Relaxed structures: amorphous SiO2/HfO2 with an oxide layer of 75% Rb and 25% La

Each slab has the added oxide between SiO2 below and HfO2 above. Learned potentials melted, quenched and relaxed it. DFT then relaxed only its middle, for up to 12 steps.

A slab (Hf24La2O102Rb6Si24), relaxed in r2SCAN:
158
Lattice="10.5 0 0 0 10.5 0 0 0 30" pbc="T T F"
O 4.682 3.587 5.479
O 3.889 1.062 5.563
O 7.399 4.626 5.591
O 5.248 6.187 5.557
O 4.439 8.883 5.653
O 2.062 2.992 5.916
O 0.279 1.008 5.996
Si 5.783 4.693 5.975
Si 3.622 2.554 6.202
O 9.86 3.636 6.167
O 9.553 6.292 6.325
O 8.658 9.953 6.252
Si 5.192 7.603 6.351
Si 4.602 10.347 6.361
O 6.201 0.14 6.528
Si 0.587 2.57 6.488
Si 8.778 4.847 6.492
O 6.732 8.081 6.628
O 0.325 8.695 6.763
Si 10.162 10.208 6.793
Si 7.301 9.563 7.031
Si 10.303 7.266 7.417
O 5.727 4.439 7.567
O 4.367 7.405 7.722
O 3.867 2.398 7.822
O 4.069 10.345 7.906
O 8.222 4.952 8.038
O 1.017 6.368 8.033
O 0.714 2.523 8.104
O 10.142 0.188 8.347
O 7.586 9.566 8.634
Si 6.739 4.906 8.725
O 9.318 7.638 8.661
Si 4.22 1.172 8.848
Si 10.347 1.604 9.115
Si 4.479 6.776 9.195
O 3.21 5.733 9.399
O 5.983 6.184 9.372
O 8.967 2.366 9.493
Si 1.588 5.952 9.488
O 5.659 1.243 9.644
Si 8.873 8.984 9.688
O 6.81 3.868 9.933
O 3.158 1.012 10.066
O 0.933 4.609 10.223
O 0.69 1.402 10.446
O 4.322 7.804 10.433
O 1.254 7.167 10.529
Si 8.082 3.15 10.585
Si 6.099 1.128 11.22
O 8.636 8.092 11.205
O 8.989 4.294 11.318
Si 3.372 0.722 11.641
O 7.345 2.114 11.597
Si 0.08 4.383 11.613
O 6.502 10.168 11.746
Si 0.551 1.364 12.032
Si 4.085 8.163 11.981
O 3.552 9.677 12.003
O 4.72 1.564 12.051
Si 1.203 7.124 12.142
Si 9.38 9.089 12.35
O 0.321 2.966 12.433
O 10.001 0.184 12.495
O 2.098 1.166 12.55
Rb 3.519 4.249 12.593
O 0.617 5.621 12.561
O 2.803 7.27 12.6
O 0.271 8.251 12.835
O 5.463 8.062 12.85
Si 6.506 9.363 13.197
O 8.155 9.104 13.505
O 5.952 10.117 14.465
O 4.308 3.95 14.99
O 2.889 3.92 15.419
Rb 4.008 1.248 15.511
Rb 8.198 0.783 15.686
Rb 1.299 8.005 16.254
Rb 8.191 4.321 16.789
Rb 5.833 8.535 16.785
La 1.222 4.27 17.155
O 6.206 1.965 17.343
La 4.659 4.314 17.274
O 10.16 6.19 17.356
O 2.935 6.064 17.502
O 6.249 5.978 17.587
O 10.151 2.437 17.783
O 2.804 2.723 18.1
O 8.203 0.06 19.048
O 4.606 0.042 19.115
Hf 6.412 1.252 19.144
O 8.093 7.838 19.11
O 1.218 7.96 19.088
Hf 9.913 6.722 19.243
O 4.717 7.812 19.229
O 1.159 5.292 19.343
O 1.206 0.436 19.373
Hf 9.766 1.421 19.426
O 8.3 5.315 19.355
Hf 2.924 6.721 19.433
O 4.569 5.298 19.47
Hf 6.462 6.533 19.488
Hf 3.088 1.41 19.575
O 7.855 2.51 19.834
O 5.024 2.502 19.933
O 10.163 2.931 20.715
Hf 8.152 9.239 20.743
Hf 4.715 9.225 20.797
Hf 1.159 9.332 20.755
O 2.718 2.919 20.908
Hf 8.359 4.114 20.891
O 9.937 8.191 20.861
Hf 4.493 4.078 20.971
Hf 1.167 4.2 20.987
O 2.897 8.21 20.967
O 6.449 8.046 21.051
O 6.427 0.124 21.179
O 6.446 5.074 21.228
O 3.015 0.196 21.313
O 9.845 0.183 21.257
O 2.89 5.476 21.34
O 9.948 5.437 21.351
O 1.173 4.255 22.979
O 4.672 4.254 22.978
O 8.167 4.256 22.981
O 1.182 9.505 22.975
O 4.684 9.504 22.98
O 8.178 9.507 22.976
O 1.175 1.534 23.169
O 4.676 1.533 23.176
O 8.175 1.537 23.172
O 1.176 6.783 23.173
O 4.678 6.784 23.175
O 8.177 6.784 23.174
Hf 2.925 0.42 23.459
Hf 6.426 0.42 23.462
Hf 9.925 0.421 23.454
Hf 2.926 5.67 23.46
Hf 6.425 5.669 23.463
Hf 9.925 5.67 23.462
Hf 1.173 3.006 24.562
Hf 4.673 3.008 24.564
Hf 8.172 3.006 24.566
Hf 1.179 8.258 24.561
Hf 4.681 8.257 24.565
Hf 8.179 8.257 24.562
O 2.921 4.305 24.936
O 6.416 4.302 24.939
O 9.918 4.302 24.935
O 2.93 9.556 24.936
O 6.432 9.553 24.938
O 9.928 9.553 24.928
O 2.92 1.862 24.985
O 6.424 1.859 24.99
O 9.925 1.859 24.986
O 2.928 7.114 24.985
O 6.43 7.11 24.99
O 9.93 7.111 24.989

A slab (Hf24La2O102Rb6Si24), relaxed in r2SCAN:
158
Lattice="10.5 0 0 0 10.5 0 0 0 29" pbc="T T F"
O 6.951 3.549 5.022
O 6.337 0.711 5.092
O 8.089 6.135 5.348
O 4.456 2.57 5.393
O 9.718 8.455 5.405
Si 6.037 2.273 5.534
O 7.079 8.586 5.574
O 1.895 8.942 5.556
O 0.237 0.528 5.699
Si 8.378 7.651 5.94
O 2.039 2.406 6.029
Si 7.242 4.876 5.994
Si 0.393 9.435 5.998
Si 6.135 9.835 6.013
O 3.613 6.975 6.084
O 4.548 9.423 6.064
O 5.799 5.492 6.388
Si 3.227 8.515 6.411
O 9.952 2.892 6.52
Si 0.662 1.818 6.605
Si 3.451 2.865 6.648
O 3.433 4.455 6.93
Si 4.321 5.8 6.954
O 6.229 2.314 7.131
O 8.01 4.345 7.339
O 8.595 7.397 7.527
O 6.647 10.227 7.511
O 0.296 9.447 7.611
Si 8.977 3.139 7.803
O 2.76 8.645 7.985
Si 6.831 1.205 8.132
O 3.767 2.085 8.066
O 0.946 1.65 8.216
O 8.358 1.677 8.234
O 4.397 6.359 8.451
Si 1.286 8.733 8.673
O 0.512 7.299 8.849
Si 9.354 7.498 8.983
O 9.816 3.421 9.138
O 5.976 1.48 9.464
Si 4.622 2.411 9.464
Si 0.307 2.205 9.575
O 5.037 4.012 9.595
O 9.168 8.977 9.739
Si 4.393 5.511 9.851
O 8.715 6.405 9.968
O 1.211 9.497 10.107
O 2.875 5.207 10.305
O 10.069 1.002 10.412
O 1.429 2.881 10.485
Si 10.179 9.886 10.632
O 0.339 5.202 10.68
O 3.875 1.937 10.795
O 5.111 6.477 10.949
Si 1.667 4.411 11.013
Si 9.339 5.529 11.213
O 8.417 4.281 11.608
O 10.096 9.578 12.216
Si 4.03 1.745 12.426
O 9.693 6.412 12.525
Si 5.256 7.029 12.513
O 5.476 0.878 12.595
O 1.889 4.245 12.586
Rb 2.317 8.847 12.682
O 5.267 8.693 12.764
Rb 10.216 2.432 12.896
O 4.357 3.258 13.027
O 7.655 9.791 12.95
O 2.82 0.995 13.094
O 6.543 6.386 13.167
O 3.854 6.544 13.219
La 6.777 4.098 13.255
Si 6.092 10.038 13.267
Si 9.157 9.615 13.61
Hf 3.197 4.793 13.973
O 9.599 0.335 14.525
Hf 9.879 6.267 14.474
O 9.332 8.24 14.501
O 8.669 4.664 14.6
O 1.374 5.717 14.761
O 6.043 10.283 14.911
O 5.094 4.847 14.991
O 6.513 2.532 15.305
Rb 1.593 1.184 15.43
O 2.824 3.803 15.83
Si 6.082 1.087 15.934
Rb 5.808 7.392 15.97
O 4.477 1.403 16.325
Hf 4.804 3.701 16.508
O 9.993 5.847 16.541
Hf 1.216 4.854 16.711
La 8.464 3.959 16.873
Rb 9.224 9.719 16.995
O 6.929 0.807 17.284
O 0.244 3.253 17.471
O 4.673 5.313 17.709
O 6.376 3.4 17.847
Hf 3.663 0.323 17.925
O 4.973 9.329 17.927
O 2.005 9.603 17.861
O 7.586 5.677 18.137
O 1.928 5.824 18.169
O 2.231 1.802 18.595
O 4.744 1.774 18.955
O 8.85 2.03 18.96
Hf 6.841 1.825 19.197
Hf 6.03 5.17 19.155
Hf 0.311 2.153 19.361
O 3.528 7.641 19.788
Hf 5.211 8.907 19.84
Hf 1.91 9.085 19.758
Hf 2.648 5.861 19.928
Rb 8.984 7.127 19.864
O 3.85 4.222 19.975
O 3.529 10.294 19.987
O 0.814 0.284 20.246
Hf 3.366 2.377 20.221
O 6.181 7.154 20.177
O 6.405 0.087 20.257
O 1.277 3.606 20.321
O 6.533 3.572 20.33
O 1.11 7.26 20.337
O 10.096 1.995 21.946
O 10.096 5.496 21.947
O 10.096 8.995 21.948
O 4.844 1.996 21.952
O 4.845 5.495 21.953
O 4.846 8.994 21.952
O 2.123 1.99 22.148
O 7.371 1.99 22.148
O 2.123 5.49 22.146
O 7.372 5.491 22.147
O 2.124 8.991 22.144
O 7.374 8.989 22.148
Hf 1.011 0.24 22.431
Hf 6.26 0.239 22.437
Hf 1.011 3.74 22.431
Hf 6.259 3.741 22.436
Hf 1.01 7.24 22.43
Hf 6.26 7.24 22.436
Hf 3.596 1.989 23.537
Hf 8.848 1.99 23.532
Hf 3.595 5.49 23.536
Hf 8.847 5.49 23.533
Hf 3.595 8.989 23.535
Hf 8.848 8.988 23.534
O 4.891 0.242 23.909
O 10.143 0.244 23.904
O 4.892 3.742 23.91
O 10.143 3.741 23.903
O 4.891 7.243 23.91
O 10.144 7.243 23.905
O 2.451 0.24 23.959
O 7.703 0.24 23.96
O 2.45 3.741 23.958
O 7.703 3.741 23.958
O 2.45 7.24 23.958
O 7.702 7.239 23.961

A slab (Hf24La2O102Rb6Si24), relaxed in r2SCAN:
158
Lattice="10.5 0 0 0 10.5 0 0 0 30" pbc="T T F"
O 7.549 8.555 5.463
O 9.002 6.321 5.644
O 10.416 8.448 5.6
O 5.518 10.246 5.807
O 6.22 2.295 5.995
Si 8.935 7.883 6.004
O 3.552 1.296 6.104
O 8.865 1.651 6.188
O 2.268 9.375 6.216
O 0.997 1.225 6.333
O 2.024 6.709 6.257
O 0.493 4.634 6.403
Si 5.123 1.172 6.485
O 8.237 4.099 6.454
Si 1.264 8.144 6.503
Si 6.49 9.203 6.542
Si 2.34 0.419 6.739
Si 7.66 2.62 6.707
Si 9.44 5.14 6.673
Si 1.809 5.321 7.123
Si 10.136 1.412 7.158
O 3.163 4.462 7.425
O 5.609 8.139 7.397
O 8.773 8.165 7.612
O 7.305 10.165 7.59
O 9.89 0.076 8.036
O 5.156 1.197 8.123
O 0.75 8.021 8.053
O 10.246 2.674 8.186
O 9.471 5.821 8.15
O 2.434 0.303 8.348
O 7.465 2.416 8.311
Si 8.641 9.618 8.315
O 1.423 5.681 8.676
O 5.323 3.706 8.823
Si 4.047 4.688 8.817
O 4.529 6.225 8.829
Si 0.167 6.698 8.849
Si 5.025 7.752 8.873
Si 6.013 2.256 9.02
O 3.753 8.69 9.29
Si 2.938 10.02 9.67
Si 10.178 2.917 9.787
O 8.354 9.516 9.879
O 6.235 7.845 9.982
O 3.301 4.39 10.225
O 1.218 2.744 10.254
O 9.583 4.371 10.282
O 10.294 7.215 10.324
O 3.989 0.391 10.517
O 6.115 1.733 10.535
O 9.102 2.12 10.746
O 1.746 9.638 10.665
Si 7.276 8.791 10.826
Si 2.209 3.63 11.157
Si 5.318 0.602 11.384
Si 8.64 3.603 11.448
O 6.336 9.85 11.599
O 7.18 4.031 11.76
Si 9.84 7.596 11.834
O 8.216 7.951 11.853
O 1.44 4.758 12.02
Rb 5.239 5.861 12.006
O 2.994 2.655 12.15
Si 1.836 9.254 12.271
O 0.208 8.815 12.493
O 9.578 3.689 12.831
O 9.965 6.316 12.811
O 2.833 8.155 12.773
O 4.791 0.979 12.867
O 2.129 0.228 13.048
Si 0.188 4.868 13.069
Si 3.229 1.451 13.221
Rb 7.068 2.866 14.393
O 0.662 4.762 14.572
O 3.229 2.022 14.698
Rb 2.825 6.392 15.114
Rb 0.024 10.003 15.398
Rb 9.41 6.676 15.858
Rb 3.668 9.889 16.111
La 0.218 3.136 16.248
O 5.724 4.561 16.253
O 6.149 1.278 16.427
La 4.167 2.936 16.648
O 1.337 8.102 16.626
O 8.559 3.995 16.82
O 1.51 1.31 16.98
O 1.929 4.383 17.034
Hf 6.986 4.702 17.808
O 7.882 6.626 18.219
Hf 6.395 0.913 18.271
O 4.194 1.376 18.407
O 10.491 6.306 18.445
O 5.264 9.606 18.435
O 7.74 9.673 18.381
O 5.396 6.355 18.483
Hf 1.133 8.116 18.519
O 10.462 9.921 18.465
O 5.976 3.065 18.586
O 0.343 2.928 18.729
Hf 1.383 0.933 18.917
Hf 1.393 4.852 18.889
Hf 6.563 8.058 18.937
O 2.458 9.591 19.007
O 2.441 6.673 19.269
O 8.164 1.384 19.476
O 3.186 4.224 19.497
O 8.178 4.513 19.723
Hf 9.1 9.895 19.944
Hf 4.225 6.118 20.036
Hf 9.132 6.367 19.977
Hf 4.072 10.116 20.031
Hf 4.449 2.749 20.064
Hf 9.309 2.897 20.081
O 2.815 1.299 20.374
O 7.922 8.072 20.399
O 10.465 8.119 20.403
O 5.546 1.01 20.548
O 10.481 1.028 20.53
O 5.072 8.075 20.49
O 5.373 4.566 20.644
O 0.121 4.706 20.563
O 4.137 2.844 22.183
O 9.389 2.847 22.173
O 4.138 6.341 22.183
O 9.39 6.34 22.173
O 4.142 9.841 22.181
O 9.393 9.839 22.173
O 1.417 2.836 22.375
O 6.664 2.84 22.378
O 1.417 6.335 22.377
O 6.666 6.338 22.379
O 1.419 9.836 22.372
O 6.667 9.838 22.374
Hf 0.307 1.085 22.657
Hf 5.554 1.088 22.667
Hf 0.303 4.586 22.66
Hf 5.552 4.59 22.668
Hf 0.306 8.085 22.658
Hf 5.555 8.089 22.666
Hf 2.888 2.835 23.767
Hf 8.142 2.839 23.761
Hf 2.889 6.335 23.767
Hf 8.143 6.337 23.762
Hf 2.889 9.835 23.764
Hf 8.143 9.837 23.759
O 4.185 1.089 24.138
O 9.437 1.091 24.127
O 4.182 4.59 24.141
O 9.435 4.591 24.134
O 4.184 8.088 24.138
O 9.437 8.087 24.129
O 1.742 1.084 24.188
O 6.997 1.088 24.188
O 1.741 4.583 24.19
O 6.995 4.588 24.191
O 1.742 8.087 24.189
O 6.996 8.09 24.189

A slab (Hf24La2O102Rb6Si24), relaxed in r2SCAN:
158
Lattice="10.5 0 0 0 10.5 0 0 0 29" pbc="T T F"
O 5.884 4.93 5.05
O 6.747 2.186 5.136
O 7.482 9.965 5.202
O 4.007 6.961 5.335
O 6.456 7.503 5.348
O 4.28 2.982 5.499
O 2.08 8.963 5.543
O 2.395 1.121 5.618
Si 5.82 3.424 5.706
O 1.711 3.65 5.702
O 1.597 6.34 5.672
Si 5.43 6.338 5.778
Si 7.099 0.85 6.003
Si 2.645 7.499 6.024
Si 7.484 8.54 6.014
Si 2.865 2.581 6.139
O 9.919 5.189 6.122
O 8.898 7.745 6.061
Si 1.023 4.974 6.313
Si 1.762 10.338 6.373
O 0.201 0.15 6.702
O 5.765 0.5 6.902
O 8.332 1.097 7.022
Si 9.241 6.435 6.951
O 6.34 3.605 7.247
O 5.428 6.012 7.393
O 7.943 5.783 7.642
O 2.886 7.628 7.629
O 7.07 8.876 7.562
O 3.097 2.569 7.738
Si 9.657 0.679 7.833
O 2.472 10.2 7.817
O 1.308 4.886 7.915
Si 6.574 5.019 8.03
O 10.321 6.966 8.072
Si 6.027 9.979 8.153
O 10.076 2.051 8.627
Si 3.154 8.936 8.55
O 4.735 9.194 8.681
O 9.303 10.028 8.907
Si 0.536 5.752 9.034
Si 3.229 2.651 9.335
O 6.464 0.31 9.466
O 6.528 4.864 9.638
O 4.162 3.932 9.716
O 10.117 4.546 9.691
O 3.999 1.317 9.839
Si 0.146 2.986 9.822
O 1.747 2.878 9.896
O 2.57 8.912 10.032
O 1.543 6.27 10.194
Si 9.013 9.382 10.37
Si 5.431 0.992 10.59
Si 5.532 3.965 10.579
O 10.432 8.538 10.656
O 6.132 2.486 10.841
O 7.909 8.328 10.765
Si 1.386 9.062 11.117
O 10.152 2.384 11.235
Rb 5.267 7.842 11.168
O 9.055 0.065 11.52
O 1.19 0.091 11.634
Si 1.655 6.324 11.843
O 5.294 0.13 11.896
Si 10.317 0.976 12.031
O 5.36 4.737 12.02
O 1.869 7.955 12.211
O 3.36 3 12.332
O 3.035 5.723 12.444
O 0.326 5.807 12.517
Si 3.91 4.364 12.807
La 9.085 7.311 12.802
Rb 7.039 1.627 13.457
O 10.281 1.304 13.574
Rb 3.088 0.843 13.669
O 10.002 8.67 14.194
O 4.2 4.389 14.456
Rb 10.308 4.022 14.734
Rb 2.745 7.891 14.834
O 8.779 6.382 14.888
La 9.725 0.418 15.64
O 2.349 2.682 15.655
Si 3.081 4.129 15.657
O 2.132 5.441 15.685
O 7.984 9.244 15.849
Rb 6.375 5.701 15.933
O 8.191 2.103 16.034
Hf 9.524 7.801 16.03
O 0.692 9.079 16.443
O 3.599 4.145 17.228
O 0.193 6.719 17.427
O 5.555 7.834 17.438
O 5.896 0.534 17.523
O 3.167 0.477 17.562
O 0.646 0.906 17.595
O 6.247 3.752 17.634
O 0.874 3.958 17.698
O 2.827 7.64 17.654
Hf 6.973 9.226 17.651
Hf 7.268 2.075 17.784
Hf 2.19 2.313 17.794
Hf 2.024 5.765 17.801
O 8.51 7.935 17.96
Hf 1.946 9.427 17.993
O 8.445 0.159 18.197
O 8.874 2.506 19
Hf 4.975 4.113 19.124
Hf 4.653 0.542 19.176
Hf 9.995 0.738 19.236
O 3.62 2.396 19.196
O 3.534 5.697 19.176
Hf 9.795 7.139 19.222
Hf 4.593 7.498 19.158
Hf 10.105 4.04 19.27
O 8.803 5.498 19.277
O 0.528 9.313 19.488
O 3.505 9.312 19.471
O 6.121 9.296 19.613
O 6.104 2.172 19.679
O 0.905 2.282 19.691
O 0.901 5.779 19.665
O 5.958 5.838 19.679
O 4.93 0.532 21.306
O 10.179 0.534 21.304
O 4.926 4.021 21.308
O 10.175 4.022 21.314
O 4.928 7.522 21.301
O 10.177 7.521 21.303
O 2.204 0.525 21.495
O 7.454 0.528 21.502
O 2.2 4.021 21.508
O 7.451 4.025 21.511
O 2.199 7.518 21.492
O 7.451 7.526 21.499
Hf 1.084 2.272 21.794
Hf 6.335 2.276 21.796
Hf 1.083 5.769 21.793
Hf 6.336 5.774 21.79
Hf 1.088 9.272 21.781
Hf 6.338 9.276 21.789
Hf 3.67 0.521 22.885
Hf 8.923 0.526 22.889
Hf 3.671 4.02 22.891
Hf 8.919 4.024 22.897
Hf 3.668 7.519 22.88
Hf 8.92 7.525 22.886
O 10.211 9.276 23.248
O 2.52 2.268 23.32
O 4.959 2.274 23.265
O 7.772 2.274 23.324
O 10.211 2.272 23.268
O 2.521 5.775 23.317
O 4.959 5.773 23.257
O 7.77 5.78 23.319
O 10.21 5.777 23.265
O 2.521 9.27 23.306
O 4.959 9.273 23.253
O 7.772 9.275 23.317

A slab (Hf24La2O102Rb6Si24), relaxed in r2SCAN:
158
Lattice="10.5 0 0 0 10.5 0 0 0 29" pbc="T T F"
O 0.84 8.941 5.027
O 9.098 7.178 5.269
O 5.346 7.885 5.346
O 3.725 9.862 5.29
O 8.989 4.465 5.532
O 6.382 10.398 5.481
O 1.665 0.791 5.594
O 8.192 1.866 5.687
O 4.191 5.452 5.723
O 6.791 5.821 5.747
Si 2.143 9.735 5.731
O 2.261 3.598 5.758
Si 9.937 8.491 5.806
Si 5.168 9.394 5.914
O 8.937 9.77 5.896
Si 8.383 5.905 6.016
Si 5.375 6.476 6.145
Si 7.77 0.373 6.195
Si 1.586 2.216 6.356
Si 9.028 3.075 6.383
O 0.037 2.566 6.562
Si 2.922 4.879 6.55
O 1.899 6.135 6.789
O 2.336 8.826 7.092
Rb 5.795 2.942 7.188
O 10.449 7.977 7.261
O 5.347 9.317 7.542
O 8.534 5.994 7.641
Si 1.474 7.513 7.569
O 2.355 1.893 7.742
O 5.153 6.781 7.742
O 7.542 0.557 7.79
O 8.458 3.424 7.882
O 3.437 4.273 7.981
Si 5.214 8.133 8.657
Si 2.932 2.97 8.796
Si 8.52 4.809 8.752
O 1.453 7.178 9.148
Si 7.341 0.654 9.414
O 4.307 2.447 9.493
O 7.134 4.979 9.524
O 9.832 4.786 9.638
O 3.916 8.476 9.571
O 6.441 7.97 9.708
O 1.718 3.222 9.81
O 5.839 0.348 9.932
O 7.182 2.216 9.905
O 8.654 10.362 9.887
Si 5.58 2.057 10.572
Si 1.035 7.549 10.704
O 0.249 8.964 10.654
O 0.227 1.163 10.808
Si 9.845 10.282 10.984
Si 1.095 2.476 11.129
Si 6.859 4.805 11.135
Si 3.659 8.718 11.183
O 5.807 3.619 11.329
Si 9.901 4.937 11.27
O 0.205 6.34 11.422
Si 6.419 7.727 11.358
O 2.443 7.671 11.523
O 6.109 6.144 11.628
O 3.116 10.161 11.662
O 0.253 3.673 11.843
O 8.371 4.789 11.788
O 4.951 1.494 11.975
O 7.799 8.148 12.021
O 5.051 8.409 11.952
O 2.342 2.108 12.059
O 9.188 10.246 12.434
Si 3.506 1.018 12.501
Rb 3.23 4.473 13.198
Si 8.589 8.915 13.321
O 9.859 8.229 13.981
O 3.557 1.058 14.063
O 7.528 9.403 14.41
Rb 10.245 1.177 14.503
Rb 6.595 1.471 14.875
O 7.843 6.283 14.877
Rb 5.296 6.606 15.212
O 2.021 3.36 15.56
O 9.622 3.482 15.662
Rb 1.636 7.645 15.91
O 1.697 0.197 16.034
Hf 2.933 1.616 15.997
Hf 8.236 4.871 16.07
O 6.374 3.996 16.188
La 8.774 8.182 16.268
O 9.768 10.106 16.732
O 4.673 1.14 16.812
O 9.911 5.713 16.945
Hf 0.616 3.945 17.039
O 1.878 5.3 17.842
O 7.332 5.844 17.84
Hf 0.739 0.102 17.927
O 1.76 2.042 17.871
O 6.998 2.012 18.026
O 4.664 8.91 18.009
O 7.136 9.137 17.961
O 4.739 5.689 18.122
O 1.853 9.029 18.083
Hf 6.035 4.002 18.176
Hf 5.728 0.269 18.29
O 9.732 3.414 18.59
Hf 5.834 7.351 18.659
O 9.603 7.989 18.709
O 4.387 3.215 18.913
O 9.601 0.472 19.284
La 9.278 5.812 19.391
Hf 8.391 2.144 19.476
Hf 2.995 5.649 19.451
O 4.275 0.418 19.598
Hf 2.931 2.099 19.616
Hf 3.152 9.025 19.553
Hf 8.444 9.274 19.572
O 7.228 3.87 19.906
O 1.8 0.325 20.001
O 7.069 0.389 20.017
O 1.883 7.25 20.046
O 4.391 7.351 19.983
O 2.014 3.889 20.105
O 7.252 7.486 20.067
O 3.09 2.117 21.685
O 8.339 2.129 21.677
O 3.092 5.623 21.684
O 8.342 5.615 21.677
O 3.088 9.12 21.685
O 8.337 9.116 21.676
O 0.565 2.122 21.871
O 5.813 2.122 21.872
O 0.568 5.623 21.876
O 5.816 5.62 21.87
O 0.562 9.122 21.871
O 5.811 9.122 21.872
Hf 1.682 0.371 22.167
Hf 6.928 0.371 22.16
Hf 1.685 3.871 22.168
Hf 6.936 3.871 22.162
Hf 1.684 7.372 22.169
Hf 6.931 7.371 22.159
Hf 4.35 2.119 23.267
Hf 9.597 2.121 23.261
Hf 4.352 5.619 23.265
Hf 9.597 5.619 23.263
Hf 4.347 9.119 23.268
Hf 9.595 9.119 23.26
O 3.056 0.37 23.639
O 8.305 0.372 23.625
O 3.061 3.873 23.637
O 8.308 3.873 23.638
O 3.058 7.372 23.641
O 8.306 7.368 23.629
O 0.245 0.371 23.689
O 5.498 0.371 23.692
O 0.25 3.869 23.691
O 5.503 3.87 23.69
O 0.247 7.372 23.692
O 5.501 7.369 23.689

A slab (Hf24La2O102Rb6Si24), relaxed in r2SCAN:
158
Lattice="10.5 0 0 0 10.5 0 0 0 29" pbc="T T F"
O 9.739 0.756 5.087
O 1.187 9.284 5.217
O 9.006 8.667 5.415
O 8.738 3.546 5.514
O 8.251 6.157 5.499
Si 10.173 9.781 5.673
O 3.973 8.956 5.816
O 6.047 0.08 5.932
O 2.245 6.961 5.874
Si 9.345 2.083 5.998
O 5.645 2.652 6.024
O 3.972 4.904 6.023
O 6.487 8.022 6.085
Si 2.411 8.58 6.089
Si 8.047 7.609 6.212
Si 8.325 4.835 6.436
O 3.032 2.526 6.542
Si 5.438 9.182 6.492
Si 6.451 1.424 6.736
O 0.265 2.458 6.664
Si 4.377 3.445 6.655
Si 2.793 5.747 6.802
O 8.058 1.578 6.858
Si 1.647 2.975 7.296
O 1.712 4.614 7.274
O 6.914 4.845 7.282
O 10.213 9.863 7.294
O 9.506 5.06 7.548
O 2.159 9.079 7.625
O 8.411 7.379 7.821
O 3.34 6.514 8.115
O 5.422 9.258 8.135
O 4.755 3.789 8.216
O 0.404 7.352 8.218
Si 0.667 8.96 8.238
O 5.941 1.275 8.269
Si 9.608 6.411 8.447
O 1.731 2.239 8.725
Si 6.05 4.673 8.664
Si 5.238 0.098 9.138
O 5.612 6.097 9.278
O 3.789 0.746 9.468
Si 4.025 6.292 9.552
Rb 9.15 1.321 9.694
O 6.888 3.839 9.709
O 0.229 9.491 9.675
O 3.332 4.91 9.959
O 9.329 6.012 9.965
Si 2.526 1.593 10.057
O 5.997 10.318 10.546
O 0.752 4.389 10.602
O 3.887 7.324 10.783
O 1.741 0.484 10.931
Si 2.292 4.399 11.05
O 2.756 2.817 11.133
O 8.873 3.63 11.196
Si 9.83 4.973 11.186
Si 0.865 9.62 11.189
Si 7.223 3.648 11.299
O 1.587 8.177 11.352
O 6.806 2.096 11.555
Rb 7.654 7.465 11.701
Si 6.579 0.551 11.921
Si 2.751 7.259 12.002
O 2.448 5.598 12.184
O 7.993 10.356 12.22
O 6.635 4.681 12.309
O 10.307 9.879 12.29
O 9.765 5.707 12.543
O 5.586 0.435 13.201
O 3.152 7.789 13.427
Si 9.077 9.997 13.556
Rb 5.002 5.872 14.003
O 9.066 8.427 13.989
O 9.983 0.599 14.396
Rb 8.654 3.809 14.395
Rb 0.871 5.951 14.576
O 7.712 10.348 14.687
Si 6.116 10.419 14.697
O 1.15 3.122 14.864
O 5.512 8.949 15.011
Rb 3.909 2.987 15.434
Hf 0.763 1.483 15.619
La 3.196 8.763 15.645
O 2.491 0.554 15.914
O 5.7 0.946 15.886
La 7.822 7.939 15.885
O 9.176 6.042 16.098
O 6.134 6.311 16.337
O 2.712 6.752 16.554
O 0.8 1.798 17.636
O 1.186 9.498 17.721
O 7.248 9.568 17.695
O 0.696 4.434 17.848
O 4.09 9.656 17.835
Hf 5.745 0.456 17.856
O 7.672 4.303 17.901
Hf 9.41 5.539 17.934
O 4.105 1.826 18.019
O 4.132 4.758 18.014
Hf 6.08 5.657 18.129
Hf 2.384 0.628 18.175
Hf 2.203 5.818 18.194
O 0.325 6.889 18.489
O 7.98 6.927 18.471
O 6.461 1.828 19.019
O 5.628 7.291 19.253
Hf 0.567 3.05 19.413
Hf 0.748 8.591 19.385
Hf 7.519 8.614 19.427
O 9.402 2.001 19.535
Hf 4.036 3.299 19.467
O 2.587 7.317 19.484
Hf 7.803 3.126 19.571
Hf 4.136 8.554 19.56
O 2.305 2.025 19.717
O 2.404 4.531 19.936
O 9.436 4.572 19.939
O 9.376 9.318 19.851
O 5.834 9.827 19.932
O 5.876 4.363 19.955
O 2.423 9.869 19.957
O 0.62 3.347 21.606
O 4.144 3.348 21.609
O 7.632 3.345 21.612
O 0.634 8.598 21.604
O 4.154 8.599 21.602
O 7.644 8.596 21.607
O 0.635 0.625 21.797
O 4.14 0.627 21.795
O 7.638 0.627 21.804
O 0.637 5.873 21.804
O 4.142 5.874 21.805
O 7.638 5.876 21.81
Hf 2.387 4.767 22.089
Hf 5.89 4.761 22.098
Hf 9.384 4.761 22.095
Hf 2.389 10.016 22.082
Hf 5.89 10.012 22.086
Hf 9.386 10.011 22.088
Hf 0.631 2.099 23.189
Hf 4.136 2.097 23.19
Hf 7.634 2.098 23.197
Hf 0.64 7.35 23.19
Hf 4.145 7.352 23.19
Hf 7.643 7.352 23.197
O 2.385 0.957 23.607
O 5.882 0.952 23.613
O 9.387 0.952 23.615
O 2.379 3.397 23.556
O 5.884 3.395 23.575
O 9.378 3.395 23.573
O 2.391 6.21 23.613
O 5.889 6.207 23.621
O 9.393 6.205 23.619
O 5.895 8.649 23.565
O 9.391 8.648 23.567
O 2.395 8.65 23.553
